Relaxed crystal structures

V2NH (P-3m1), relaxed in r2SCAN:
{"group": "P-3m1", "cell": {"a": 2.842, "c": 4.671}, "sites": [["V", "2d", "1/3", "2/3", 0.2486], ["N", "1a", 0, 0, 0], ["H", "1b", 0, 0, 0.5]]}

V2NH (R-3m), relaxed in PBEsol:
{"group": "R-3m", "cell": {"a": 2.797, "c": 13.971}, "sites": [["V", "6c", 0, 0, 0.2502], ["N", "3a", 0, 0, 0], ["H", "3b", 0, 0, 0.5]]}

ScTi2N (R-3m), relaxed in r2SCAN:
{"group": "R-3m", "cell": {"a": 3.037, "c": 22.579}, "sites": [["Sc", "3b", 0, 0, 0.5], ["Ti", "6c", 0, 0, 0.2823], ["N", "3a", 0, 0, 0]]}

La2NI (P63/mmc), relaxed in r2SCAN:
{"group": "P6_3/mmc", "cell": {"a": 3.883, "c": 15.618}, "sites": [["La", "4f", "1/3", "2/3", 0.5854], ["N", "2a", 0, 0, 0], ["I", "2c", "1/3", "2/3", 0.25]]}

Ca2LaN (R-3m), relaxed in r2SCAN:
{"group": "R-3m", "cell": {"a": 3.747, "c": 57.489}, "sites": [["Ca", "6c", 0, 0, 0.0816], ["Ca", "6c", 0, 0, 0.8051], ["La", "6c", 0, 0, 0.367], ["N", "6c", 0, 0, 0.7202]]}

CaLa2N (R-3m), no spin, relaxed in r2SCAN:
{"group": "R-3m", "cell": {"a": 3.727, "c": 60.319}, "sites": [["La", "6c", 0, 0, 0.0794], ["Ca", "6c", 0, 0, 0.8061], ["La", "6c", 0, 0, 0.3665], ["N", "6c", 0, 0, 0.7227]]}
